Relaxed surfaces of Si16C15N (Cm)

Miller indices refer to the conventional cell with roughly a = 10.6 Å, b = 12.3 Å, c = 10.1 Å, beta = 89.8°. A slab's termination, or an adsorbate's site, needn't be the most stable one. Unless it was free, the lattice is the bulk crystal's, which may come from another functional.

A (010) slab (60 C, 4 N and 64 Si atoms), relaxed in r2SCAN:
128
Lattice="10.0964 0 0 0.0345 10.6419 0 0 0 26.0678" pbc="T T F"
Si 0.361 6.025 6.647
C 3.605 6.117 6.921
C 6.168 7.822 6.885
Si 2.755 7.696 7.003
C 1.021 7.767 6.951
N 8.652 6.155 7.087
Si 5.328 6.262 7.051
Si 7.889 7.659 7.137
Si 2.895 5.136 8.309
C 6.108 5.162 8.344
Si 0.43 8.771 8.322
C 3.565 8.776 8.325
Si 5.461 8.79 8.288
C 1.019 5.156 8.357
Si 7.998 5.163 8.358
C 8.635 8.783 8.387
C 3.578 3.455 8.516
C 8.625 3.461 8.502
C 1.061 10.479 8.517
C 6.122 10.48 8.518
Si 5.305 3.532 8.63
Si 2.79 10.405 8.635
Si 7.85 10.413 8.646
Si 0.265 3.546 8.657
Si 0.381 0.756 9.93
Si 5.422 0.759 9.93
Si 2.909 2.537 9.928
Si 7.95 2.55 9.915
Si 0.386 6.078 9.895
C 3.515 6.076 9.932
Si 5.406 6.094 9.926
C 1.004 7.849 9.939
Si 2.895 7.845 9.921
C 6.043 7.861 9.927
Si 7.934 7.853 9.945
C 3.534 0.766 9.974
C 8.584 0.778 10.006
C 1.019 2.514 9.983
C 6.067 2.524 9.973
C 8.579 6.089 9.976
Si 0.372 3.413 11.513
C 3.512 3.409 11.522
Si 5.406 3.411 11.514
C 8.567 3.404 11.535
C 0.979 5.189 11.483
Si 2.893 5.191 11.467
C 6.058 5.19 11.481
Si 7.94 5.175 11.456
Si 0.395 8.733 11.464
C 3.528 8.748 11.473
Si 5.429 8.743 11.464
C 8.585 8.746 11.503
C 0.992 10.521 11.524
Si 2.903 10.519 11.517
C 6.071 10.53 11.533
Si 7.947 10.513 11.506
N 8.556 0.76 13.049
Si 7.923 2.548 13.05
Si 0.409 6.073 13.011
C 3.519 6.08 13.015
Si 5.407 6.076 13.01
N 8.573 6.081 13.018
C 0.988 7.843 13.015
C 6.065 7.838 13.013
Si 2.902 7.854 13.012
Si 7.94 7.869 13.018
Si 0.391 0.752 13.057
C 3.502 0.759 13.053
Si 5.39 0.755 13.057
C 0.971 2.522 13.052
Si 2.885 2.533 13.056
C 6.048 2.517 13.055
C 0.975 5.2 14.544
C 6.054 5.209 14.535
C 3.529 8.73 14.546
C 8.585 8.725 14.532
Si 0.378 3.412 14.604
C 3.511 3.427 14.595
Si 5.412 3.422 14.604
C 8.568 3.425 14.565
Si 2.886 5.198 14.551
Si 7.929 5.192 14.561
Si 0.389 8.734 14.554
Si 5.423 8.732 14.554
C 0.997 10.51 14.585
Si 2.91 10.512 14.6
C 6.075 10.511 14.586
Si 7.957 10.496 14.612
C 3.497 0.755 16.136
Si 5.389 0.773 16.142
C 8.562 0.768 16.092
C 0.987 2.528 16.128
Si 2.878 2.524 16.146
C 6.026 2.54 16.141
Si 7.917 2.532 16.122
Si 0.398 6.077 16.138
C 3.551 6.087 16.093
Si 5.439 6.08 16.137
C 8.601 6.099 16.062
C 1.036 7.835 16.084
C 6.084 7.845 16.095
Si 2.926 7.858 16.139
Si 0.369 0.757 16.172
Si 7.968 7.871 16.153
Si 2.773 5.084 17.432
Si 7.833 5.092 17.422
Si 0.283 8.867 17.411
Si 5.322 8.853 17.438
C 6.105 5.159 17.55
C 1.044 5.158 17.55
C 3.595 8.776 17.552
C 8.642 8.782 17.565
Si 0.412 3.45 17.746
C 3.548 3.455 17.743
C 8.618 3.462 17.681
C 1.036 10.477 17.711
C 6.125 10.483 17.724
Si 8.016 10.484 17.71
Si 5.444 3.469 17.779
Si 2.912 10.457 17.759
Si 7.871 2.338 18.93
N 8.635 0.834 18.981
Si 5.311 0.941 19.017
C 3.587 0.796 19.147
C 1.004 2.446 19.117
Si 2.737 2.375 19.064
C 6.151 2.502 19.183
Si 0.344 0.704 19.421
